Relaxed point defects in N5Mg3Ga3 (P2/m)

Each is one defect in a periodic cell, named by the atoms that it adds and removes. Nearby atoms may have rearranged, and its site needn't be the most stable one. Unless it was free, the lattice is the bulk crystal's, which may come from another functional.

N in place of one Mg atom (Ga24Mg23N41, charge +1), loosely relaxed in r2SCAN:
88
Lattice="5.7759 -6.5999 0.0004 5.7759 6.5999 0.0004 -1.9195 0 13.6431" pbc="T T T"
N 5.78 -0.008 0.068
N 5.781 3.301 0.066
Mg 6.746 -4.953 0.833
Mg 3.843 -3.302 0.909
Mg 9.619 -0.004 0.907
Mg 6.731 -1.662 1.014
Mg 3.835 -0.006 0.984
Mg 3.836 3.3 0.983
Mg 6.731 4.956 1.011
Mg 6.75 1.647 1.067
N 6.787 -4.952 2.847
N 9.606 0.007 2.95
N 3.831 -3.314 2.954
N 3.849 -0.008 3.049
N 3.849 3.301 3.047
N 6.731 -1.714 3.161
N 0.955 -1.591 3.157
N 6.729 1.647 3.182
Ga 5.74 -3.417 3.363
Ga -0.038 0.111 3.356
Ga 2.924 -1.672 3.526
Ga 8.702 -1.634 3.526
Ga 8.693 1.645 3.517
Ga 5.743 -0.043 3.572
Ga 2.852 1.648 3.555
Ga 5.742 3.338 3.572
N 5.752 -3.767 5.381
N -0.031 0.457 5.367
N 3.002 -1.698 5.549
N 8.779 -1.61 5.548
N 2.965 1.646 5.515
N 8.739 1.644 5.519
N 5.745 -0.112 5.608
Mg 6.743 1.647 5.617
N 5.745 3.407 5.607
Mg 6.755 -1.865 5.709
Mg 0.976 -1.438 5.712
Ga 3.867 -0.006 5.827
Ga 3.868 3.298 5.833
N 6.102 -4.962 5.91
Ga 3.822 -3.359 6.003
Ga 9.599 0.048 6.009
Mg 2.774 1.645 7.623
Ga 5.794 -0.015 7.674
Ga 5.796 3.311 7.674
N 3.985 -3.312 8.007
Mg 8.692 -1.671 7.968
Mg 2.916 -1.635 7.959
N 3.936 0.042 8.026
N 9.762 0.006 8.009
N 3.937 3.25 8.024
N 6.701 -1.67 8.068
N 0.925 -1.632 8.066
N 6.684 1.648 8.067
Mg 8.658 1.647 8.139
Ga 5.845 -3.365 8.224
Ga 0.069 0.064 8.241
N 1.003 1.651 8.455
Ga 3.889 0.054 10.026
Ga 3.889 3.238 10.025
Ga 0.971 -1.728 10.126
Ga 6.744 -1.577 10.127
Ga 6.657 1.648 10.077
Ga 3.857 -3.272 10.17
Ga 9.629 -0.031 10.174
Ga 1.076 1.656 10.361
N 2.873 -4.951 10.461
N 2.894 -1.628 10.513
N 2.894 4.923 10.511
N 5.772 -3.253 10.569
N -0.001 -0.046 10.558
N 5.769 0.009 10.619
N 5.769 3.287 10.618
N 2.986 1.647 10.705
Mg 2.851 -4.951 12.591
Mg 5.784 -3.248 12.644
Mg 2.902 -1.612 12.64
Mg 0.01 -0.056 12.639
Mg 2.902 4.904 12.638
Mg 5.742 0.009 12.682
Mg 2.957 1.647 12.731
Mg 5.742 3.284 12.681
N 0.974 1.647 13.54
N 3.846 -3.294 13.559
N 0.96 -1.65 13.623
N 6.737 -1.655 13.625
N 9.623 -0.012 13.554
N 6.731 1.647 13.615

N in place of one Mg atom (Ga24Mg23N41, charge +3), loosely relaxed in r2SCAN:
88
Lattice="5.7759 -6.5999 0.0004 5.7759 6.5999 0.0004 -1.9195 0 13.6431" pbc="T T T"
N 5.775 -0.002 0.03
N 5.774 3.297 0.029
Mg 6.738 -4.954 0.805
Mg 3.85 -3.306 0.926
Mg 9.629 0.002 0.924
Mg 6.738 -1.637 0.995
Mg 3.843 -0.005 0.951
Mg 6.734 1.648 1.042
Mg 3.844 3.3 0.953
Mg 6.736 4.935 0.992
N 6.741 -4.95 2.837
N 3.888 -3.312 3.009
N 9.668 0.008 3.005
N 3.808 0.01 3.056
N 3.808 3.285 3.058
N 6.732 -1.662 3.182
N 6.737 1.648 3.184
N 6.732 4.956 3.177
Ga 5.789 -3.355 3.287
Ga 0.017 0.053 3.294
Ga 2.818 1.648 3.365
Ga 2.932 -1.689 3.543
Ga 8.712 -1.613 3.542
Ga 8.71 1.645 3.527
Ga 5.698 -0.001 3.582
Ga 5.699 3.298 3.583
N 3 -1.783 5.543
N 8.78 -1.521 5.542
N 2.373 1.645 5.539
N 8.768 1.646 5.52
N 6.075 -3.763 5.572
N 5.576 -0.028 5.601
N 0.296 0.459 5.552
N 0.938 1.646 5.612
Mg 6.743 1.647 5.624
N 5.578 3.322 5.602
Mg 6.76 -1.729 5.676
Mg 0.98 -1.573 5.693
Ga 3.697 -0.054 5.946
Ga 3.698 3.35 5.946
Ga 3.937 -3.408 5.998
Ga 9.72 0.104 6.001
Ga 5.762 -0.001 7.669
Ga 5.761 3.291 7.672
N 3.997 -3.329 7.999
N 0.907 -1.668 8.045
Mg 2.892 -1.697 7.999
N 6.682 -1.641 8.045
Mg 8.666 -1.609 7.998
N 3.9 -0.001 7.995
N 9.77 0.023 7.999
N 3.899 3.293 7.995
Ga 5.855 -3.341 8.133
N 6.658 1.645 8.058
Mg 8.64 1.647 8.079
Ga 0.072 0.029 8.173
Mg 2.855 1.646 8.156
N 0.938 1.645 8.348
Ga 0.96 -1.726 10.125
Ga 6.731 -1.586 10.121
Ga 3.899 -0.015 10.09
Ga 6.661 1.646 10.073
Ga 3.899 3.308 10.089
Ga 3.875 -3.304 10.152
Ga 9.64 -0.003 10.158
Ga 0.997 1.653 10.303
N 2.866 -4.952 10.461
N 2.891 -1.661 10.492
N 2.888 4.951 10.491
N 5.778 -3.258 10.571
N 0.001 -0.047 10.556
N 5.765 0.006 10.613
N 2.949 1.647 10.561
N 5.765 3.286 10.613
Mg 2.847 -4.951 12.599
Mg 2.9 -1.636 12.64
Mg 0.011 -0.061 12.642
Mg 2.897 4.93 12.639
Mg 5.785 -3.244 12.65
Mg 5.76 0.013 12.687
Mg 2.941 1.647 12.669
Mg 5.758 3.281 12.687
N 0.976 1.647 13.545
N 3.85 -3.29 13.582
N 0.965 -1.659 13.637
N 6.741 -1.645 13.641
N 9.627 -0.014 13.573
N 6.735 1.648 13.639

N in place of one Mg atom (Ga24Mg23N41, charge -1, atomic moments summing to 1.3 μB), loosely relaxed in r2SCAN:
88
Lattice="5.7759 -6.5999 0.0004 5.7759 6.5999 0.0004 -1.9195 0 13.6431" pbc="T T T"
N 8.671 -1.653 0.024
N 2.877 -1.598 0.037
N 5.824 0.036 0.007
N 5.83 3.331 0.013
N 5.743 6.438 0.663
Mg 3.934 -3.263 0.955
Mg 6.698 -1.685 0.978
Mg 9.461 0.013 1.042
Mg 3.882 0.075 0.975
Mg 6.751 1.655 0.996
Mg 3.857 3.264 0.962
Mg 6.873 4.784 1.156
N 3.865 -3.287 3.014
N 3.878 0.016 3.039
N 3.866 3.301 3.028
N 6.743 -1.648 3.12
N 9.609 0.011 3.065
N 6.755 1.661 3.1
N 6.764 4.937 3.229
N 0.978 1.652 3.351
Ga 5.755 -3.318 3.532
Ga 8.695 -1.653 3.545
Ga -0.036 0.032 3.51
Ga 2.899 1.657 3.52
Ga 2.97 -1.638 3.568
Ga 5.765 0.016 3.575
Ga 8.697 1.675 3.561
Ga 5.735 3.272 3.598
Mg 0.974 -1.633 5.549
Mg 0.965 1.651 5.511
N 8.726 1.671 5.547
N 5.678 -3.286 5.633
Mg 6.751 -1.651 5.648
N 2.962 -1.633 5.576
N 8.722 -1.642 5.555
N -0.106 -0.001 5.641
N 5.708 0.013 5.608
N 2.96 1.664 5.59
N 5.694 3.299 5.619
Mg 6.771 1.658 5.774
Ga 3.85 0.021 5.928
Ga 3.833 3.318 5.939
Ga 3.83 -3.295 5.967
Ga 9.595 0.017 5.951
Ga 5.831 -3.314 7.692
Ga 0.051 0.021 7.683
Ga 5.819 -0.007 7.734
Ga 5.823 3.336 7.711
Mg 2.879 1.666 7.928
Mg 2.89 -1.629 7.979
Mg 8.673 -1.633 8.042
N 3.965 0.021 8.037
N 3.967 3.312 8.04
N 3.972 -3.271 8.057
N 6.695 -1.652 8.11
N 0.92 -1.631 8.117
N 9.743 0.013 8.061
N 6.7 1.663 8.079
Mg 8.692 1.671 8.13
N 0.919 1.657 8.152
Ga 3.931 -3.244 10.101
Ga 6.708 -1.662 10.116
Ga 0.946 -1.621 10.103
Ga 3.907 0.03 10.056
Ga 9.703 0.006 10.116
Ga 0.958 1.668 10.14
Ga 6.711 1.665 10.101
Ga 3.921 3.299 10.057
N 2.897 -4.916 10.455
N 2.897 -1.604 10.497
N 2.928 1.67 10.511
N 2.899 4.943 10.487
N 5.792 0.012 10.611
N 5.797 3.316 10.627
N 5.79 -3.29 10.681
N 0.025 0.012 10.655
Mg 2.858 -4.733 12.562
Mg 2.891 -1.546 12.608
Mg 2.988 1.666 12.611
Mg 2.816 4.815 12.583
Mg 5.785 -0.02 12.665
Mg 0.126 0.108 12.713
Mg 5.799 3.35 12.681
Mg 5.702 -3.431 12.789
N 9.581 0.075 13.019
N 3.77 -3.153 13.491
N 1.158 1.666 13.517
N 6.764 1.67 13.639

N in place of one Mg atom (Ga24Mg23N41, charge -3), loosely relaxed in r2SCAN:
88
Lattice="5.7759 -6.5999 0.0004 5.7759 6.5999 0.0004 -1.9195 0 13.6431" pbc="T T T"
N 5.807 -3.271 0.047
Mg 3.885 -3.321 0.921
N 2.508 -1.806 0.874
Mg 9.622 0.038 0.935
Mg 3.794 3.266 0.925
Mg 6.761 -4.93 0.996
Mg 6.776 -1.6 1
Mg 6.75 1.662 0.981
Mg 6.36 4.926 1.109
Ga 2.93 -1.53 2.713
N 9.632 0.049 3.003
N 3.865 3.347 2.996
N 6.748 -4.908 3.136
N 3.908 -3.275 3.056
N 6.787 -1.618 3.098
N 6.775 1.694 3.097
N 6.69 4.99 3.205
N 3.882 0.037 3.363
Ga 8.719 -1.605 3.541
Ga 5.829 0.034 3.519
Ga 2.916 1.723 3.493
Ga 8.714 1.709 3.543
Ga 5.762 -3.234 3.578
Ga -0.06 0.067 3.573
Ga 5.731 3.286 3.579
Mg 1.047 -1.628 5.359
Ga 3.834 -0.062 5.386
N 8.757 -1.614 5.52
N 5.712 -3.263 5.614
N -0.065 0.01 5.623
N 5.726 0.026 5.615
N 2.964 1.699 5.564
N 8.751 1.671 5.554
N 5.713 3.34 5.617
Mg 0.983 1.675 5.657
Ga 3.831 -3.225 5.837
N 2.922 -1.618 5.816
Mg 6.796 -1.619 5.806
Mg 6.775 1.684 5.786
Ga 9.628 0.021 5.985
Ga 3.858 3.349 5.964
Ga 0.1 -0.025 7.74
Ga 5.704 0.027 7.685
Ga 5.803 -3.301 7.751
Mg 2.935 1.594 7.777
Ga 5.842 3.369 7.776
Mg 2.905 -1.58 7.871
N 9.769 0.017 8.046
Mg 8.698 1.682 8.028
N 3.958 3.29 8.044
N 3.968 -3.27 8.089
N 6.706 -1.618 8.057
N 0.959 1.66 8.108
N 6.706 1.662 8.063
Mg 8.697 -1.638 8.179
N 0.933 -1.633 8.272
N 3.961 0.029 8.253
Ga 3.899 -3.238 10.079
Ga 6.699 -1.619 10.09
Ga 9.73 0.036 10.125
Ga 6.725 1.651 10.097
Ga 3.887 3.222 10.118
Ga 3.898 0.024 10.157
Ga 0.981 1.659 10.151
Ga 0.971 -1.639 10.275
N 2.908 -4.93 10.507
N 2.909 4.955 10.46
N 5.798 -3.268 10.604
N 2.929 -1.641 10.624
N 5.834 0.014 10.646
N 5.762 3.26 10.623
N 0.013 0.046 10.7
N 2.878 1.651 10.679
Mg 2.918 -4.902 12.624
Mg 2.871 4.923 12.588
Mg 5.761 -3.269 12.666
Mg 3.054 -1.544 12.696
Mg 5.848 0.034 12.673
Mg 5.724 3.291 12.7
Mg 0.108 -0.014 12.842
Mg 2.79 1.478 12.823
N 1.139 -1.728 13.097
N 6.777 -1.628 13.637
N 4.046 0.014 13.615
N 9.592 0.006 13.636
N 0.869 1.748 13.611
N 6.782 1.663 13.632
N 3.772 3.273 13.637

N in place of one Mg atom (Ga24Mg23N41, charge +2, atomic moments summing to 0.8 μB), loosely relaxed in r2SCAN:
88
Lattice="5.7759 -6.5999 0.0004 5.7759 6.5999 0.0004 -1.9195 0 13.6431" pbc="T T T"
N 5.785 -0.004 0.045
N 5.785 3.299 0.045
Mg 6.776 -4.952 0.844
Mg 3.84 -3.3 0.911
Mg 9.616 -0.005 0.911
Mg 6.752 -1.644 0.987
Mg 3.847 -0.002 0.969
Mg 3.847 3.295 0.968
Mg 6.752 4.939 0.987
Mg 6.739 1.647 1.056
N 6.782 -4.953 2.889
N 3.863 -3.312 2.974
N 3.862 -0.01 3.029
N 9.639 0.005 2.974
N 3.862 3.302 3.029
N 6.748 -1.709 3.142
N 0.972 -1.597 3.142
Ga 5.766 -3.374 3.246
Ga -0.01 0.068 3.247
N 6.743 1.647 3.175
Ga 2.944 -1.66 3.527
Ga 8.72 -1.648 3.527
Ga 8.703 1.646 3.515
Ga 5.745 -0.044 3.571
Ga 2.891 1.646 3.568
Ga 5.745 3.337 3.57
N 5.732 -3.771 5.512
N 2.996 -1.684 5.537
N 8.772 -1.622 5.537
N -0.044 0.466 5.512
N 3.002 1.647 5.52
N 8.722 1.647 5.513
N 5.746 -0.117 5.604
Mg 6.727 1.648 5.597
N 5.746 3.412 5.604
N 6.141 -4.953 5.714
Mg 6.767 -1.85 5.735
Mg 0.991 -1.455 5.734
Ga 3.868 -0.009 5.858
Ga 3.868 3.302 5.858
Ga 3.753 -3.347 6.034
Ga 9.529 0.041 6.035
Ga 5.797 -0.007 7.676
Mg 2.791 1.648 7.665
Ga 5.797 3.302 7.676
N 3.95 -3.305 8.005
Mg 8.681 -1.684 8.025
Mg 2.905 -1.621 8.023
N 3.941 0.04 8.033
N 9.726 0 8.006
N 3.942 3.255 8.033
N 6.693 -1.669 8.062
N 0.917 -1.635 8.062
N 6.681 1.648 8.082
Mg 8.647 1.648 8.158
Ga 5.802 -3.332 8.258
Ga 0.027 0.028 8.256
N 0.942 1.648 8.334
Ga 3.894 0.052 10.033
Ga 3.895 3.242 10.033
Ga 0.959 -1.735 10.137
Ga 6.735 -1.569 10.137
Ga 6.651 1.647 10.086
Ga 3.836 -3.278 10.202
Ga 9.612 -0.027 10.202
Ga 1.075 1.647 10.278
N 2.87 -4.952 10.49
N 5.77 -3.269 10.534
N 2.883 -1.631 10.512
N -0.006 -0.036 10.534
N 2.883 4.926 10.511
N 5.764 0.012 10.625
N 5.764 3.283 10.625
N 2.958 1.648 10.661
Mg 2.86 -4.953 12.62
Mg 5.8 -3.264 12.635
Mg 2.906 -1.615 12.642
Mg 0.024 -0.042 12.635
Mg 2.906 4.909 12.642
Mg 5.751 0.016 12.682
Mg 2.95 1.647 12.704
Mg 5.75 3.277 12.682
N 0.983 1.647 13.549
N 3.859 -3.293 13.579
N 0.969 -1.654 13.613
N 6.745 -1.652 13.614
N 6.737 1.647 13.629
N 3.859 6.588 13.579

N in place of one Mg atom (Ga24Mg23N41, charge -2, atomic moments summing to 0.7 μB), loosely relaxed in r2SCAN:
88
Lattice="5.7759 -6.5999 0.0004 5.7759 6.5999 0.0004 -1.9195 0 13.6431" pbc="T T T"
N 5.814 -3.262 0.026
N 5.737 3.308 0.029
Mg 3.922 -3.296 0.936
N 2.539 -1.574 0.935
Mg 9.618 0.06 0.933
Mg 3.799 3.274 0.929
Mg 6.771 -4.912 0.991
Mg 6.783 -1.594 0.999
Mg 6.73 1.646 0.997
Mg 6.337 4.989 1.138
Ga 2.923 -1.607 2.913
N 3.91 -3.315 3.023
N 9.636 0.028 2.994
N 3.865 3.33 2.996
N 6.747 -4.92 3.122
N 6.782 -1.632 3.093
N 6.772 1.679 3.1
N 6.688 4.974 3.216
N 3.875 0.019 3.363
Ga 8.715 -1.62 3.539
Ga 5.822 0.017 3.524
Ga 2.91 1.707 3.492
Ga 8.713 1.679 3.546
Ga 5.765 -3.252 3.582
Ga -0.061 0.065 3.586
Ga 5.726 3.269 3.586
Mg 1.023 -1.638 5.393
Ga 3.841 -0.061 5.4
N 8.754 -1.627 5.521
N 8.752 1.655 5.543
N 5.711 -3.273 5.607
N -0.073 0.01 5.622
N 5.727 0.017 5.616
N 2.959 1.684 5.566
N 5.704 3.32 5.619
N 2.929 -1.653 5.731
Mg 0.984 1.67 5.672
Mg 6.792 -1.63 5.8
Mg 6.781 1.67 5.78
Ga 3.84 -3.265 5.882
Ga 9.62 0.01 5.986
Ga 3.848 3.334 5.955
Ga 0.094 -0.017 7.728
Ga 5.706 0.023 7.684
Ga 5.838 3.357 7.745
Ga 5.81 -3.299 7.764
Mg 2.905 -1.582 7.809
Mg 2.936 1.592 7.79
N 3.962 3.286 8.048
N 3.961 -3.271 8.067
N 6.706 -1.618 8.058
N 9.77 0.011 8.05
N 0.958 1.657 8.111
N 6.701 1.66 8.065
Mg 8.694 1.671 8.065
N 0.941 -1.636 8.217
Mg 8.697 -1.643 8.158
N 3.954 0.012 8.239
Ga 3.894 -3.229 10.069
Ga 6.704 -1.61 10.085
Ga 3.894 0.023 10.147
Ga 9.733 0.028 10.12
Ga 0.987 1.665 10.149
Ga 6.723 1.655 10.089
Ga 3.893 3.236 10.101
Ga 0.979 -1.632 10.192
N 2.913 -4.928 10.493
N 2.911 4.958 10.466
N 5.792 -3.262 10.588
N 2.91 -1.64 10.641
N 5.829 0.022 10.642
N 5.78 3.287 10.626
N 0.027 0.03 10.696
N 2.89 1.661 10.672
Mg 2.926 -4.892 12.611
Mg 5.771 -3.251 12.647
Mg 2.874 4.943 12.588
Mg 3.071 -1.557 12.692
Mg 5.844 0.043 12.666
Mg 5.692 3.253 12.667
Mg 0.071 0.02 12.81
Mg 2.803 1.501 12.804
N 1.134 -1.736 13.284
N 6.784 -1.613 13.634
N 4.033 0.019 13.598
N 9.59 0.029 13.621
N 6.773 1.71 13.641
N 0.882 1.756 13.579

N in place of one Ga atom (Ga23Mg24N41, charge +2), loosely relaxed in r2SCAN:
88
Lattice="5.7759 -6.5999 0.0004 5.7759 6.5999 0.0004 -1.9195 0 13.6431" pbc="T T T"
N 5.775 -3.316 0.018
N 2.876 1.658 0.013
N 5.775 3.307 0.025
N 5.772 6.596 0.002
Mg 3.847 -0.009 0.839
Mg 6.723 -4.957 1.002
Mg 3.85 -3.323 0.966
Mg 6.742 -1.663 0.973
Mg 9.629 -0.004 0.959
Mg 6.746 1.655 0.974
Mg 3.854 3.319 0.978
Mg 6.727 4.948 0.998
N 3.851 -0.004 2.844
N 9.613 -0.003 3.035
N 3.844 -3.291 3.077
N 6.718 -1.633 3.115
N 6.72 1.627 3.112
N 3.848 3.288 3.093
N 0.993 1.644 3.18
N 6.771 4.949 3.164
Ga 5.7 -0.001 3.311
Ga 2.938 -1.605 3.366
Ga 2.94 1.6 3.354
Ga 5.752 -3.29 3.584
Ga 8.659 -1.643 3.558
Ga -0.065 -0.012 3.585
Ga 8.661 1.642 3.556
Ga 5.767 3.289 3.586
N 3.149 -1.174 5.521
N 5.191 -0.002 5.509
N 3.153 1.182 5.537
N 5.732 -3.33 5.59
N 8.635 -1.677 5.556
N -0.123 -0.006 5.592
N 3.876 -0.003 5.58
Mg 1.049 1.585 5.6
N 8.636 1.673 5.551
N 5.743 3.325 5.591
Mg 1.061 -1.589 5.658
Mg 6.607 -1.573 5.788
Mg 6.612 1.566 5.797
Ga 3.891 -3.319 5.93
Ga 9.579 0 5.943
Ga 3.901 3.313 5.91
Ga 5.823 -3.327 7.741
Ga 0.038 0.001 7.699
Ga 5.815 3.313 7.747
Mg 2.938 1.561 7.928
N 3.942 -3.284 7.969
N 0.953 -1.651 8.045
Mg 8.652 -1.665 7.978
Mg 2.934 -1.591 8.044
N 6.669 -1.634 8.044
N 9.731 -0.007 8.014
N 6.669 1.622 8.045
Mg 8.652 1.65 8.005
N 3.935 3.266 7.968
N 0.959 1.641 8.052
Ga 5.694 -0.007 8.171
N 3.915 -0.002 8.352
Ga 3.89 -3.291 10.09
Ga 0.945 -1.651 10.105
Ga 6.747 -1.686 10.139
Ga 9.684 -0.013 10.054
Ga 0.961 1.639 10.097
Ga 6.742 1.673 10.14
Ga 3.877 3.266 10.076
Ga 3.824 0.006 10.245
N 2.907 -4.953 10.479
N 2.907 4.936 10.484
N 5.773 -3.312 10.584
N 2.86 -1.701 10.582
N 0.007 -0.004 10.59
N 5.82 -0.007 10.594
N 2.859 1.689 10.612
N 5.765 3.297 10.577
Mg 2.904 -4.957 12.628
Mg 2.893 -1.698 12.65
Mg 2.904 4.944 12.63
Mg 5.78 -3.316 12.671
Mg -0.023 -0.002 12.657
Mg 5.795 -0.006 12.668
Mg 2.891 1.691 12.665
Mg 5.773 3.305 12.664
N 0.957 -1.666 13.638
N 6.746 -1.657 13.637
N 3.865 -0.005 13.614
N 6.746 1.647 13.63

N in place of one Ga atom (Ga23Mg24N41, charge -2, atomic moments summing to 1.4 μB), loosely relaxed in r2SCAN:
88
Lattice="5.7759 -6.5999 0.0004 5.7759 6.5999 0.0004 -1.9195 0 13.6431" pbc="T T T"
N 8.681 1.647 0.011
N 8.662 -1.666 0.074
N 2.887 -1.642 0.069
N 5.78 0.003 0.095
N 5.78 3.291 0.096
Mg 6.739 -4.953 0.863
Mg 3.878 -3.32 0.966
Mg 6.735 -1.671 1.018
Mg 9.654 0.014 0.968
Mg 6.76 1.647 1.031
Mg 6.735 4.964 1.015
Mg 3.792 0.054 1.146
Mg 3.785 3.236 1.154
N 1.918 1.691 2.696
N 3.85 -3.338 3.002
N 9.629 0.042 3.004
N 6.809 -1.686 3.093
N 1.036 -1.611 3.087
N 6.82 1.65 3.099
N 6.469 -4.946 3.221
N 4.021 -0.187 3.176
N 4.031 3.497 3.179
Ga 2.932 -1.725 3.523
Ga 8.709 -1.571 3.524
Ga 5.884 -0.019 3.533
Ga 5.891 3.323 3.535
Ga 5.654 -3.16 3.64
Ga -0.115 -0.136 3.636
Ga 8.725 1.651 3.572
Ga 3.805 0.119 5.185
Ga 3.808 3.184 5.184
N 8.737 1.65 5.55
N 5.68 -3.291 5.615
N 2.949 -1.648 5.557
N 8.726 -1.65 5.558
N -0.095 -0.007 5.612
N 5.687 0.009 5.592
Mg 0.995 1.651 5.566
N 5.69 3.292 5.593
N 2.923 1.652 5.718
Mg 0.976 -1.66 5.787
Mg 6.751 -1.638 5.778
Mg 6.766 1.65 5.795
Ga 3.825 -3.303 5.982
Ga 9.604 0.004 5.981
Ga 5.66 0.008 7.665
Mg 2.961 1.651 7.74
Ga 5.66 3.291 7.667
Ga 5.823 -3.31 7.793
Mg 8.701 -1.75 7.787
Mg 2.927 -1.55 7.793
Ga 0.046 0.011 7.797
N 3.941 -3.273 8.044
N 9.716 -0.028 8.044
N 0.925 -1.681 8.067
N 6.701 -1.619 8.067
N 6.652 1.649 8.064
Mg 8.648 1.65 8.138
N 0.947 1.65 8.142
N 3.928 0.022 8.268
N 3.928 3.28 8.268
Ga 3.888 -3.24 10.09
Ga 0.97 -1.693 10.092
Ga 6.746 -1.609 10.091
Ga 9.662 -0.062 10.09
Ga 0.999 1.649 10.138
Ga 6.659 1.649 10.09
Ga 3.877 0.024 10.151
Ga 3.875 3.276 10.152
N 2.892 -4.951 10.457
N 5.787 -3.278 10.599
N 2.876 -1.657 10.639
N 0.011 -0.024 10.597
N 2.876 4.955 10.642
N 5.801 0.001 10.698
N 2.879 1.649 10.712
N 5.8 3.297 10.697
Mg 2.88 -4.953 12.571
Mg 5.828 -3.279 12.655
Mg 2.876 -1.601 12.706
Mg 0.051 -0.028 12.653
Mg 5.782 -0.007 12.72
Mg 2.89 1.648 12.741
Mg 5.781 3.299 12.719
Mg 2.874 4.893 12.709
N 3.86 -3.3 13.624
N 0.975 1.645 13.598
N 3.86 6.594 13.625

N in place of one Ga atom (Ga23Mg24N41, charge -4), loosely relaxed in r2SCAN:
88
Lattice="5.7759 -6.5999 0.0004 5.7759 6.5999 0.0004 -1.9195 0 13.6431" pbc="T T T"
N 5.791 -6.563 0.049
N 5.808 0.031 0.018
N 2.91 1.673 0.033
N 5.772 3.312 0.009
N 5.79 -3.265 0.066
N 8.686 -1.622 0.085
N 8.677 1.691 0.1
Mg 3.825 -3.232 1.02
Mg 6.739 -1.614 1.037
Mg 3.886 0.028 0.969
Mg 3.866 3.317 0.997
Mg 6.73 -4.951 1.127
Mg 6.738 1.706 1.055
Mg 6.708 4.971 1.112
Mg 9.788 -0.037 1.239
N 7.345 4.324 2.909
N 3.99 -3.338 3.043
N 3.907 0.044 3.015
N 3.659 3.247 3.012
N 5.904 5.052 2.998
N 6.64 -1.644 3.122
N 6.577 1.643 3.147
N 6.796 -4.898 3.167
N 9.256 0.059 3.189
Ga 5.806 -3.344 3.541
Ga 3.174 -1.651 3.531
Ga 8.549 -1.7 3.505
Ga 2.867 1.615 3.531
Ga 8.516 1.826 3.474
Ga 5.528 3.267 3.492
Ga 5.733 -0.004 3.593
Mg 0.859 -1.505 4.956
Ga 9.781 0.041 5.101
Mg 0.889 1.533 5.311
N 8.708 -1.618 5.543
N 8.707 1.696 5.532
N 5.7 -3.322 5.638
N 2.909 -1.595 5.559
N 5.674 0.017 5.636
N 2.905 1.661 5.595
Mg 6.717 1.704 5.584
N 5.677 3.367 5.59
Mg 6.731 -1.648 5.708
N -0.091 -0.033 5.824
Ga 3.828 -3.258 5.881
Ga 3.816 3.323 5.897
Ga 3.813 0.035 5.971
Ga 5.815 -3.349 7.706
Ga -0.079 -0.002 7.694
Mg 8.705 1.595 7.718
Ga 5.833 3.41 7.651
Mg 8.725 -1.523 7.751
Ga 5.824 0.04 7.753
Mg 2.81 -1.628 7.877
Mg 2.834 1.691 7.936
N 3.929 -3.278 8.045
N 3.944 3.348 8.04
N 6.715 -1.644 8.092
N 3.947 0.023 8.064
N 6.711 1.708 8.102
N 0.881 1.641 8.224
N 0.88 -1.603 8.257
N 9.7 0.047 8.313
Ga 3.867 -3.29 10.071
Ga 6.751 -1.642 10.113
Ga 3.899 0.022 10.095
Ga 6.752 1.711 10.113
Ga 3.887 3.358 10.068
Ga 0.922 -1.608 10.179
Ga 9.649 0.043 10.181
Ga 0.92 1.656 10.16
N 2.908 -1.618 10.579
N 5.805 0.031 10.643
N 2.906 1.678 10.553
N 2.87 -4.884 10.689
N 5.762 -3.261 10.674
N 5.76 3.316 10.686
N 2.874 4.954 10.663
N 0.005 0.032 10.766
Mg 2.93 1.685 12.639
Mg 5.772 -3.289 12.728
Mg 2.927 -1.633 12.652
Mg 5.859 0.042 12.747
Mg 5.775 3.34 12.722
Mg 2.905 4.988 12.714
Mg 2.895 -4.924 12.751
Mg -0.002 0.03 12.761
N 1.011 -1.607 13.624
